Relaxed structures from a DFT study of an O vacancy in amorphous In-Zn oxide (In:Zn = 5:1)

They can include metastable forms and reference structures, such as a clean host or a free molecule. Learned potentials proposed many of the starting structures, and made any amorphous part.

A periodic cell (In60O101Zn12, charge +2), relaxed in HSE06:
173
Lattice="13.2563 0 0 0 13.2563 0 0 0 13.2563" pbc="T T T"
O 2.413 1.91 0.105
In 8.091 5.624 0.06
O 9.98 1.515 0.211
In 11.807 5.777 0.377
In 3.671 5.844 0.674
O 10.739 12.039 0.729
In 1.044 3.45 0.794
In 11.857 0.66 0.934
O 7.344 7.439 0.938
O 2.776 9.327 0.949
O 12.512 7.562 0.966
In 4.208 1.24 1.213
O 7.784 3.737 1.172
O 9.854 6.143 1.154
O 0.015 10.013 1.231
O 0.649 12.962 1.16
In 1.732 11.177 1.371
Zn 9.328 8.343 1.455
In 6.346 11.222 1.501
O 2.477 4.524 1.849
O 13.054 2.179 1.879
In 9.261 2.29 2.019
O 4.872 3 2.137
O 12.983 4.891 2.077
O 5.299 12.942 2.338
O 4.391 6.888 2.539
O 7.998 11.793 2.599
O 5.574 9.522 2.72
In 10.125 11.646 2.749
O 10.589 0.683 2.778
Zn 1.235 5.881 2.792
In 12.484 8.552 2.806
O 2.92 1.192 2.867
In 6.549 7.307 2.861
In 3.367 8.877 2.884
O 10.624 9.597 2.897
In 0.895 0.658 3.033
In 6.596 3.704 2.983
O 10.224 3.826 3.1
O 1.228 7.77 3.083
In 9.54 5.828 3.227
O 8.61 7.819 3.22
O 7.626 1.909 3.261
O 2.58 10.969 3.312
In 12.226 3.492 3.407
In 3.349 3.459 3.51
O 7.466 5.471 3.53
O 12.844 12.299 3.619
In 7.035 0.012 3.714
O 11.209 7.06 4.106
In 3.818 12.815 4.052
O 2.348 5.269 4.401
O 12.964 1.776 4.468
O 5.073 4.416 4.484
In 11.46 0.282 4.74
In 9.769 8.693 4.731
In 6.192 9.79 4.677
In 0.9 11.136 4.718
In 4.042 6.479 4.771
O 5.51 11.716 4.85
O 10.261 11.894 4.808
O 3.173 8.415 4.939
O 13.065 9.284 4.937
O 1.92 12.996 4.916
O 5.893 7.752 5.086
Zn 1.298 7.893 5.085
O 2.301 2.707 5.198
O 12.539 4.525 5.235
O 8.112 9.892 5.219
O 4.777 0.913 5.48
O 7.87 0.045 5.6
O 8.144 3.698 6.046
In 0.936 1.136 6.102
In 1.299 4.416 6.085
In 11.788 6.391 6.087
O 10.601 1.691 6.168
In 6.229 4.585 6.167
O 9.646 6.946 6.282
In 8.957 11.424 6.33
O 0.857 6.478 6.443
In 8.528 1.781 6.625
Zn 11.664 3.295 6.565
In 3.683 2.212 6.687
O 10.319 9.663 6.709
In 5.874 12.837 6.675
O 12.654 13.011 6.663
O 4.456 6.061 6.817
O 1.153 10.711 6.768
In 12.428 9.7 7.031
O 0.101 2.707 7.273
In 9.025 5.12 7.315
In 5.841 7.556 7.329
O 7.122 5.92 7.448
O 5.187 3.357 7.485
O 11.076 4.833 7.589
O 7.254 11.602 7.629
O 2.375 0.94 7.739
O 12.159 7.75 7.689
O 6.924 1.085 7.848
O 2.464 3.812 7.774
In 2.889 10.255 7.839
O 4.506 11.702 7.925
In 11.249 0.665 8.003
In 9.331 8.165 7.987
O 9.889 12.239 8.144
O 7.3 8.715 8.212
Zn 0.511 12.243 8.222
O 4.51 8.925 8.434
In 0.78 7.025 8.467
In 3.979 4.964 8.594
O 9.478 1.552 8.664
O 1.708 8.805 8.902
In 6.184 10.362 8.938
O 12.434 10.769 8.907
In 1.242 2.194 8.974
O 7.79 3.749 9.106
In 6.095 2.467 9.174
O 9.342 6.252 9.165
In 8.089 13.089 9.164
O 12.894 0.608 9.295
O 2.031 11.544 9.315
O 2.586 6.24 9.642
In 10.401 10.892 9.64
O 5.434 6.141 9.735
In 11.203 5.388 9.817
O 9.99 8.949 9.788
In 3.828 12.635 9.775
O 13.18 5.865 9.899
In 7.47 5.689 10.033
O 5.553 0.596 10.077
O 4.619 3.533 10.173
In 3.489 8.052 10.167
O 7.871 11.239 10.196
In 0.699 10.187 10.421
In 9.084 2.806 10.506
O 11.023 3.419 10.472
O 1.251 3.22 10.7
O 4.94 10.978 10.678
O 2.608 0.769 10.75
Zn 12.307 13.093 10.979
O 8.227 0.969 11.057
In 1.405 5.335 11.305
O 10.616 12.135 11.26
Zn 12.592 2.902 11.45
Zn 4.854 5.298 11.374
In 3.352 2.566 11.547
O 2.253 9.269 11.502
O 7.896 7.096 11.608
In 9.87 7.949 11.572
O 7.825 4.216 11.708
O 12.676 9.094 11.716
Zn 6.729 11.123 11.703
Zn 6.377 0.643 11.837
O 10.832 6.165 11.758
O 0.214 11.753 11.822
O 4.623 8.017 11.895
O 3.196 4.565 12.198
O 12.785 1.192 12.322
In 1.523 0.094 12.474
In 3.923 10.063 12.501
O 13.124 4.414 12.636
Zn 6.375 8.011 12.625
In 9.24 13.014 12.608
O 5.231 1.915 12.734
O 1.901 6.621 12.983
In 11.777 10.468 13.011
O 7.226 12.533 13.022
Zn 6.356 3.453 13.09
O 9.949 9.272 13.136
O 5.992 10.039 13.13
O 5.621 5.33 13.169
In 0.923 8.411 13.183
O 3.116 12.012 13.225

A periodic cell (In60O101Zn12, charge +2), relaxed in r2SCAN:
173
Lattice="13.2563 0 0 0 13.2563 0 0 0 13.2563" pbc="T T T"
In 8.119 5.641 0.023
O 2.442 2.03 0.088
In 11.554 10.088 0.058
O 9.988 1.508 0.166
In 11.938 6.015 0.228
In 1.08 8.419 0.268
In 0.924 3.506 0.724
O 10.716 11.992 0.652
O 12.11 8.016 0.838
In 11.863 0.631 0.905
In 4.103 5.205 1.013
O 7.262 7.415 0.955
O 2.876 9.383 0.966
O 7.808 3.731 1.132
O 9.878 6.182 1.104
O 0.717 13.088 1.147
In 4.222 1.32 1.187
O 0.131 10.109 1.211
Zn 9.189 8.256 1.378
In 1.798 11.315 1.364
In 6.301 11.238 1.497
O 13.003 2.237 1.883
O 2.351 4.465 1.906
In 9.26 2.298 1.972
O 4.789 3.308 1.974
O 12.899 5.054 2.048
O 5.261 12.995 2.338
O 4.443 6.746 2.579
O 7.961 11.807 2.586
O 10.57 0.676 2.742
In 10.074 11.71 2.725
Zn 1.232 5.876 2.795
O 5.576 9.517 2.755
O 10.609 9.677 2.824
O 2.974 1.323 2.882
In 6.561 7.295 2.927
O 1.215 7.797 2.853
In 12.424 8.57 2.857
In 3.455 8.899 2.882
In 0.904 0.759 3.036
In 6.611 3.708 2.952
O 10.186 3.808 3.14
O 7.559 1.883 3.157
In 9.566 5.823 3.181
O 8.623 7.806 3.197
O 2.643 11.009 3.302
In 12.216 3.579 3.387
In 3.279 3.422 3.58
O 7.48 5.453 3.563
O 12.855 12.35 3.561
In 7.024 0.004 3.746
O 11.241 7.098 4.066
In 3.841 12.848 4.064
O 2.303 5.271 4.418
O 12.956 1.834 4.478
O 5.054 4.312 4.481
In 11.461 0.318 4.723
In 9.767 8.736 4.667
In 0.917 11.185 4.658
In 4.039 6.435 4.777
O 13.101 9.287 4.848
In 6.181 9.783 4.75
O 10.285 11.911 4.795
O 3.138 8.376 4.881
O 5.534 11.738 4.855
O 1.922 13.067 4.868
Zn 1.284 7.883 4.998
O 5.866 7.728 5.089
O 12.53 4.543 5.248
O 8.126 9.946 5.164
O 2.281 2.71 5.285
O 4.814 0.945 5.48
O 7.899 0.074 5.612
O 8.139 3.664 6.006
In 0.92 1.164 6.127
In 11.762 6.408 6.075
O 10.623 1.674 6.204
In 1.278 4.426 6.166
In 6.21 4.512 6.171
O 9.61 6.941 6.204
O 0.855 6.523 6.403
In 9.014 11.427 6.352
Zn 11.661 3.285 6.591
O 10.35 9.64 6.585
O 12.689 12.981 6.636
In 8.545 1.782 6.699
In 3.689 2.181 6.749
O 1.2 10.695 6.677
In 5.933 12.865 6.703
O 4.387 5.997 6.818
In 12.44 9.734 6.951
O 0.112 2.741 7.317
In 8.998 5.125 7.267
O 7.082 5.886 7.429
In 5.749 7.486 7.403
O 5.195 3.322 7.544
O 11.048 4.85 7.553
O 7.312 11.592 7.619
O 12.137 7.794 7.667
O 2.373 0.874 7.76
In 2.891 10.28 7.795
O 6.968 1.04 7.94
O 2.472 3.777 7.852
In 9.246 8.209 7.874
O 4.536 11.713 7.904
In 11.274 0.577 8.031
O 7.21 8.748 8.067
O 9.988 12.111 8.181
Zn 0.574 12.292 8.205
In 0.755 7.067 8.435
O 4.445 8.936 8.416
O 9.513 1.49 8.689
In 3.978 4.947 8.673
O 12.552 10.8 8.783
O 1.666 8.856 8.948
In 6.154 10.384 8.907
In 1.27 2.173 9.053
O 7.806 3.731 9.055
O 9.28 6.305 9.114
In 6.107 2.433 9.241
In 8.245 12.988 9.219
O 12.939 0.615 9.308
O 2.043 11.541 9.29
O 5.414 6.248 9.667
O 2.544 6.266 9.663
O 9.671 9.081 9.667
In 3.751 12.7 9.723
In 11.138 5.436 9.762
O 13.135 5.801 9.754
In 10.71 10.8 9.829
In 7.425 5.653 9.995
O 5.424 0.617 10.11
In 3.377 8.134 10.132
O 4.701 3.63 10.248
O 7.661 11.236 10.231
O 11.024 3.433 10.341
In 9.109 2.759 10.463
In 0.63 10.249 10.459
O 2.581 0.939 10.673
O 4.774 10.946 10.674
O 1.305 3.304 10.757
O 10.427 12.531 10.962
Zn 12.282 13.105 11.022
O 8.095 1.01 11.058
In 1.274 5.374 11.273
O 11.934 9.675 11.305
Zn 12.487 2.871 11.394
In 9.728 8.042 11.426
Zn 4.739 5.835 11.485
In 3.368 2.757 11.56
O 7.789 7.093 11.583
O 2.05 9.207 11.642
O 7.957 4.205 11.654
O 10.83 6.331 11.662
Zn 6.603 11.104 11.732
O 0.371 11.895 11.723
Zn 6.287 0.58 11.825
O 4.548 7.923 11.85
O 12.803 1.232 12.321
O 3.182 4.85 12.321
In 1.563 0.219 12.417
In 3.838 10.131 12.444
O 12.902 4.306 12.597
Zn 6.332 8.054 12.648
In 9.186 13.019 12.582
O 5.256 1.964 12.73
Zn 6.551 3.39 12.861
O 0.864 6.542 12.925
O 7.15 12.521 13.043
O 5.801 5.264 13.056
O 9.588 9.289 13.092
O 5.885 10.005 13.14
O 3.179 12.115 13.212

A periodic cell (In60O101Zn12, charge +2), relaxed in HSE06:
173
Lattice="13.2563 0 0 0 13.2563 0 0 0 13.2563" pbc="T T T"
In 8.106 5.625 0.029
In 11.55 10.077 0.048
O 2.443 2.03 0.094
O 9.984 1.481 0.195
In 11.956 6.032 0.203
In 1.074 8.425 0.255
In 0.93 3.504 0.738
O 10.719 11.972 0.668
In 11.866 0.621 0.92
O 12.095 8.016 0.863
In 4.106 5.198 1.018
O 7.257 7.394 0.961
O 2.867 9.347 0.98
O 7.808 3.728 1.138
O 9.878 6.164 1.076
In 4.227 1.361 1.208
O 0.137 10.103 1.165
O 0.72 13.082 1.16
Zn 9.182 8.22 1.349
In 1.788 11.303 1.369
In 6.304 11.26 1.486
O 13.015 2.232 1.886
O 2.362 4.461 1.909
In 9.266 2.296 1.977
O 4.801 3.324 1.996
O 12.909 5.04 2.034
O 5.267 13.015 2.337
O 4.473 6.735 2.583
O 7.956 11.811 2.586
O 10.582 0.668 2.742
O 5.581 9.543 2.747
In 10.071 11.708 2.733
Zn 1.233 5.866 2.805
O 2.98 1.339 2.888
In 6.58 7.278 2.937
O 1.166 7.781 2.874
In 12.412 8.561 2.873
In 3.488 8.916 2.88
O 10.632 9.696 2.88
In 0.911 0.759 3.038
In 6.628 3.709 2.959
O 7.566 1.884 3.149
O 10.202 3.811 3.116
In 9.583 5.821 3.148
O 8.639 7.804 3.184
O 2.638 11.018 3.296
In 12.222 3.581 3.376
O 7.513 5.449 3.532
In 3.294 3.44 3.594
O 12.872 12.36 3.586
In 7.037 0.009 3.742
O 11.226 7.088 4.08
In 3.847 12.863 4.066
O 2.333 5.274 4.421
O 12.95 1.838 4.467
O 5.086 4.309 4.491
In 11.465 0.323 4.719
In 9.765 8.728 4.672
In 6.206 9.803 4.721
In 0.933 11.197 4.669
In 4.059 6.442 4.776
O 3.145 8.361 4.841
O 5.535 11.744 4.847
O 10.249 11.957 4.794
O 13.11 9.307 4.857
O 1.929 13.083 4.861
Zn 1.285 7.889 4.987
O 5.871 7.756 5.074
O 12.534 4.555 5.23
O 8.136 9.94 5.165
O 2.281 2.724 5.278
O 4.779 0.926 5.519
O 7.874 0.097 5.612
O 8.132 3.657 6.049
In 0.904 1.178 6.11
In 11.766 6.41 6.079
O 10.619 1.669 6.21
In 1.28 4.435 6.154
In 6.2 4.483 6.204
O 9.619 6.97 6.23
In 9.016 11.423 6.35
O 0.865 6.519 6.406
Zn 11.658 3.292 6.573
O 10.356 9.647 6.586
O 12.691 12.996 6.634
In 8.542 1.775 6.715
O 1.226 10.692 6.674
In 5.933 12.863 6.703
In 3.656 2.178 6.754
O 4.402 6.004 6.817
In 12.449 9.739 6.944
In 8.995 5.158 7.248
O 0.116 2.767 7.29
O 7.08 5.885 7.401
In 5.758 7.484 7.399
O 5.169 3.298 7.544
O 11.031 4.859 7.534
O 12.167 7.802 7.641
O 7.31 11.581 7.588
O 2.319 0.905 7.752
O 2.467 3.8 7.835
In 2.894 10.294 7.816
In 9.237 8.229 7.882
O 4.543 11.717 7.931
In 11.258 0.558 8.017
O 6.965 1.024 7.954
O 7.205 8.741 8.076
O 9.978 12.104 8.19
Zn 0.58 12.316 8.214
In 0.76 7.071 8.431
O 4.443 8.936 8.416
O 9.51 1.479 8.684
In 3.97 4.946 8.673
O 12.563 10.803 8.771
In 6.147 10.388 8.884
In 1.238 2.203 9.028
O 1.668 8.854 8.953
O 7.754 3.706 9.083
O 9.269 6.283 9.118
In 6.072 2.412 9.238
In 8.238 12.979 9.215
O 12.911 0.644 9.293
O 2.053 11.551 9.29
O 13.138 5.784 9.72
O 5.429 6.199 9.671
O 2.553 6.274 9.674
O 9.703 9.071 9.671
In 11.14 5.433 9.755
In 10.738 10.789 9.829
In 3.767 12.678 9.778
In 7.427 5.627 10.013
O 5.431 0.609 10.131
In 3.366 8.147 10.133
O 4.652 3.597 10.229
O 7.618 11.239 10.203
In 9.088 2.755 10.444
O 10.991 3.451 10.372
In 0.646 10.268 10.461
O 2.594 0.917 10.704
O 1.301 3.296 10.737
O 4.758 10.93 10.691
O 10.437 12.496 10.978
Zn 12.284 13.118 11.017
O 8.124 0.996 11.061
In 1.265 5.365 11.256
O 11.968 9.706 11.306
Zn 12.457 2.874 11.427
In 9.708 8.019 11.417
Zn 4.71 5.832 11.484
In 3.341 2.748 11.556
O 10.867 6.357 11.637
O 7.792 7.075 11.592
O 2.058 9.219 11.641
O 7.96 4.203 11.665
Zn 6.579 11.109 11.723
O 0.391 11.924 11.69
Zn 6.314 0.603 11.839
O 4.546 7.92 11.832
O 12.787 1.227 12.34
O 3.161 4.843 12.332
In 1.564 0.214 12.433
In 3.832 10.118 12.462
O 12.931 4.31 12.604
In 9.203 13.011 12.581
Zn 6.321 8.044 12.658
O 5.26 1.96 12.753
Zn 6.545 3.398 12.872
O 0.822 6.584 12.857
O 7.175 12.505 13.031
O 5.784 5.265 13.056
O 9.603 9.263 13.075
O 5.875 10.012 13.15
O 3.149 12.069 13.214

A periodic cell (In60O101Zn12, charge +2), relaxed in r2SCAN:
173
Lattice="13.2563 0 0 0 13.2563 0 0 0 13.2563" pbc="T T T"
O 10.242 1.836 0.041
O 2.5 1.923 0.093
In 1.646 8.219 0.102
In 12.089 5.964 0.183
O 10.786 12.209 0.548
In 1.102 3.473 0.679
O 7.535 7.442 0.83
O 3.189 9.567 0.928
O 0.299 9.655 0.984
In 11.992 0.644 1.052
In 4.04 5.263 1.091
In 4.368 1.361 1.242
Zn 9.394 8.585 1.247
O 0.756 12.962 1.185
In 1.829 11.152 1.332
O 8.497 4.426 1.403
O 2.687 6.94 1.4
O 10.85 7.052 1.462
In 6.42 11.193 1.51
O 13.165 2.246 1.905
In 9.504 2.583 1.934
O 13.145 5.095 1.942
O 10.925 9.837 1.919
O 5.003 3.336 2.019
O 2.457 4.203 2.02
O 5.416 12.971 2.373
In 3.747 8.454 2.548
O 8.09 11.82 2.55
In 10.195 11.691 2.637
O 10.505 0.79 2.659
Zn 1.462 6.025 2.746
O 4.965 6.54 2.684
O 5.77 9.393 2.711
In 6.868 7.412 2.84
O 3.09 1.251 2.913
O 7.697 2.09 2.891
In 9.726 5.903 2.93
In 6.784 3.97 3.001
In 12.208 8.483 2.958
In 0.994 0.747 3.066
O 8.836 8.08 3.06
O 10.508 3.956 3.181
O 2.461 11.15 3.296
In 12.521 3.692 3.4
O 0.812 7.761 3.397
O 12.687 12.481 3.411
In 7.236 0.189 3.521
In 3.472 3.346 3.648
O 7.746 5.658 3.698
In 3.78 12.755 4.086
O 2.581 5.338 4.338
O 11.089 7.132 4.281
O 12.924 1.854 4.496
In 11.357 0.385 4.643
O 5.245 4.226 4.581
O 3.454 8.353 4.592
In 0.707 11.227 4.58
O 12.42 9.767 4.721
O 10.165 11.952 4.702
In 4.336 6.393 4.787
In 5.898 9.662 4.832
O 1.796 13.069 4.913
In 9.433 8.493 4.983
O 5.255 11.563 4.978
Zn 1.56 8.18 5.147
O 7.914 9.912 5.168
O 2.217 2.751 5.264
O 12.748 4.575 5.332
O 6.028 7.651 5.325
O 7.75 0.097 5.509
O 4.681 0.906 5.535
O 8.021 3.617 6.035
In 1.541 4.698 6.042
O 10.537 1.682 6.118
In 11.789 6.374 6.132
In 0.816 1.173 6.163
O 1.331 9.953 6.243
In 8.914 11.394 6.281
O 1.006 6.701 6.432
O 9.48 6.924 6.393
Zn 11.693 3.292 6.486
In 6.104 4.383 6.453
In 5.864 12.787 6.643
O 12.678 12.806 6.591
In 8.477 1.731 6.698
O 10.116 9.602 6.72
In 3.54 2.122 6.785
In 12.262 9.694 6.818
O 4.376 5.844 6.872
In 8.96 5.063 7.254
O 11.005 4.796 7.491
In 5.675 7.429 7.497
O 12.934 2.293 7.565
O 7.052 5.843 7.613
O 7.265 11.542 7.634
O 12.097 7.775 7.655
In 2.799 10.239 7.693
O 2.226 0.88 7.822
O 4.989 3.21 7.753
O 2.293 3.806 7.781
O 6.924 0.941 7.945
O 4.418 11.707 7.856
In 11.296 0.674 7.966
In 9.085 8.164 8.054
O 9.979 12.138 8.111
Zn 0.377 12.268 8.245
O 4.327 8.875 8.259
O 7.079 8.659 8.368
In 0.723 7.091 8.467
O 9.488 1.49 8.64
O 12.515 10.642 8.703
In 3.792 4.866 8.797
O 7.657 3.655 8.974
O 1.609 8.865 9.001
In 6.058 10.408 8.999
In 1.046 2.046 9.188
O 9.279 6.211 9.175
O 1.861 11.5 9.152
In 8.259 12.915 9.207
In 6.038 2.248 9.299
O 12.824 0.423 9.421
In 3.589 12.627 9.632
O 13.062 5.716 9.679
O 5.247 6.173 9.71
O 2.495 6.337 9.735
In 10.705 10.806 9.74
In 11.089 5.374 9.837
O 9.543 9.157 9.754
In 7.291 5.629 9.88
In 3.418 8.265 10.109
O 5.252 0.504 10.175
In 8.979 2.758 10.334
O 4.416 10.691 10.386
O 7.407 11.375 10.361
O 1.693 3.405 10.53
O 10.886 3.415 10.498
O 4.86 3.55 10.497
In 0.594 10.145 10.454
O 2.399 0.8 10.677
O 10.341 12.501 10.937
O 8.033 1.02 11.015
Zn 12.193 13.063 11.126
In 1.212 5.313 11.216
O 11.822 9.578 11.306
O 7.745 7.078 11.449
In 9.756 8.046 11.445
In 3.348 2.58 11.54
O 7.795 4.141 11.57
Zn 4.548 5.939 11.568
O 2.176 9.299 11.616
Zn 6.292 0.23 11.785
O 10.646 6.223 11.839
O 4.571 7.941 11.877
O 0.174 11.709 11.886
Zn 11.748 2.756 12.044
Zn 7.786 10.673 12.077
Zn 6.091 3.461 12.256
O 12.809 1.175 12.381
O 3.051 4.835 12.409
In 4.053 10.292 12.378
In 1.538 0.111 12.477
O 0.442 6.85 12.464
In 9.277 0.043 12.578
O 12.963 4.194 12.56
Zn 6.4 8.098 12.587
O 5.312 1.765 12.705
O 9.247 9.567 12.801
O 5.739 5.244 13.05
O 6.098 10.05 13.045
In 7.941 5.627 13.072
O 3.168 12.113 13.147
O 7.404 12.465 13.07
In 11.869 10.461 13.195

A periodic cell (In60O101Zn12, charge +2), relaxed in HSE06:
173
Lattice="13.2563 0 0 0 13.2563 0 0 0 13.2563" pbc="T T T"
O 10.238 1.815 0.056
O 2.5 1.945 0.092
In 1.655 8.238 0.1
In 12.098 5.981 0.19
O 10.827 12.202 0.563
In 1.09 3.484 0.694
O 7.509 7.395 0.808
O 3.205 9.57 0.936
O 0.355 9.699 0.963
In 12.008 0.656 1.056
In 4.019 5.263 1.085
Zn 9.442 8.583 1.243
O 0.768 12.975 1.196
In 4.375 1.385 1.261
In 1.863 11.175 1.341
O 8.444 4.378 1.394
O 2.688 6.949 1.395
O 10.832 7.018 1.464
In 6.437 11.203 1.509
O 13.178 2.249 1.919
In 9.498 2.572 1.928
O 10.967 9.838 1.925
O 5.008 3.34 2.042
O 2.468 4.2 2.011
O 13.155 5.09 1.951
O 5.449 12.971 2.383
In 3.784 8.435 2.519
O 8.111 11.831 2.53
In 10.21 11.688 2.633
O 10.521 0.791 2.653
O 4.976 6.542 2.675
O 5.79 9.39 2.704
Zn 1.457 6.047 2.75
In 6.875 7.409 2.799
O 3.104 1.257 2.916
O 7.717 2.093 2.919
In 9.72 5.902 2.914
In 6.791 3.964 3.004
O 8.822 8.097 3.045
In 12.186 8.509 3.032
In 1.003 0.751 3.072
O 10.514 3.968 3.128
O 2.453 11.215 3.301
In 12.515 3.698 3.396
O 0.765 7.757 3.424
O 12.708 12.498 3.439
In 7.267 0.191 3.508
In 3.478 3.369 3.647
O 7.754 5.668 3.663
In 3.781 12.773 4.105
O 2.602 5.347 4.328
O 11.043 7.148 4.296
O 12.911 1.875 4.496
O 3.457 8.34 4.54
In 11.359 0.389 4.635
O 5.262 4.237 4.584
In 0.732 11.261 4.611
O 10.153 11.968 4.69
In 4.347 6.405 4.784
In 5.892 9.668 4.813
O 12.452 9.805 4.752
O 1.796 13.112 4.922
In 9.36 8.467 4.99
O 5.194 11.533 5.016
Zn 1.577 8.196 5.153
O 7.898 9.925 5.155
O 2.225 2.775 5.253
O 12.751 4.599 5.32
O 6.003 7.681 5.361
O 7.731 0.096 5.497
O 4.663 0.887 5.569
In 1.547 4.718 6.024
O 10.525 1.666 6.11
O 8.008 3.609 6.073
In 11.757 6.365 6.119
In 0.79 1.199 6.156
O 1.389 9.981 6.239
In 8.914 11.386 6.272
O 9.439 6.93 6.409
Zn 11.684 3.292 6.475
In 6.092 4.374 6.462
O 1.08 6.706 6.453
In 5.856 12.771 6.643
O 12.677 12.828 6.59
In 8.47 1.715 6.692
O 10.087 9.586 6.701
In 3.516 2.122 6.774
In 12.225 9.705 6.817
O 4.392 5.852 6.865
In 8.944 5.068 7.256
O 10.98 4.805 7.451
In 5.678 7.429 7.509
O 12.913 2.301 7.562
O 7.037 5.826 7.624
O 12.125 7.772 7.587
O 7.263 11.533 7.613
O 4.966 3.2 7.739
In 2.817 10.244 7.711
O 2.186 0.912 7.802
O 2.29 3.829 7.761
O 6.926 0.925 7.937
O 4.432 11.702 7.894
In 11.286 0.656 7.953
In 9.068 8.162 8.061
O 9.973 12.121 8.121
Zn 0.385 12.275 8.245
O 4.329 8.868 8.293
O 7.078 8.653 8.387
In 0.719 7.107 8.454
O 9.486 1.477 8.624
O 12.514 10.648 8.678
In 3.777 4.88 8.763
O 7.613 3.615 8.994
O 1.607 8.868 9.012
In 6.066 10.412 8.999
In 1.024 2.043 9.171
O 9.261 6.172 9.181
O 1.882 11.509 9.154
In 8.251 12.901 9.191
In 6 2.22 9.273
O 12.816 0.432 9.403
O 13.035 5.769 9.684
O 5.237 6.119 9.707
O 2.488 6.331 9.741
O 9.683 9.068 9.742
In 3.62 12.608 9.683
In 10.724 10.791 9.764
In 11.077 5.381 9.864
In 7.27 5.579 9.876
In 3.398 8.255 10.115
O 5.305 0.468 10.172
In 8.961 2.737 10.317
O 7.493 11.302 10.313
O 4.458 10.713 10.418
O 1.615 3.398 10.526
O 10.842 3.434 10.521
O 4.82 3.498 10.49
In 0.621 10.177 10.454
O 2.425 0.804 10.683
O 8.081 0.985 11.011
O 10.392 12.475 10.96
Zn 12.232 13.076 11.125
In 1.182 5.321 11.206
O 11.905 9.672 11.309
O 7.699 7.021 11.443
In 9.649 7.979 11.447
In 3.28 2.618 11.533
O 7.767 4.116 11.568
Zn 4.512 5.925 11.552
O 2.192 9.304 11.616
Zn 6.324 0.268 11.814
O 10.676 6.248 11.833
O 4.56 7.925 11.86
O 0.244 11.756 11.88
Zn 11.742 2.769 12.049
Zn 7.772 10.671 12.076
Zn 6.049 3.437 12.225
O 12.811 1.192 12.394
O 3.012 4.826 12.396
In 4.052 10.294 12.386
In 1.561 0.13 12.493
O 0.463 6.846 12.495
In 9.316 0.024 12.568
O 12.954 4.208 12.582
Zn 6.376 8.088 12.591
O 5.324 1.74 12.741
O 9.206 9.502 12.783
O 5.685 5.215 13.039
In 7.861 5.574 13.084
O 6.088 10.056 13.061
O 3.172 12.107 13.149
O 7.45 12.45 13.057
In 11.959 10.51 13.192
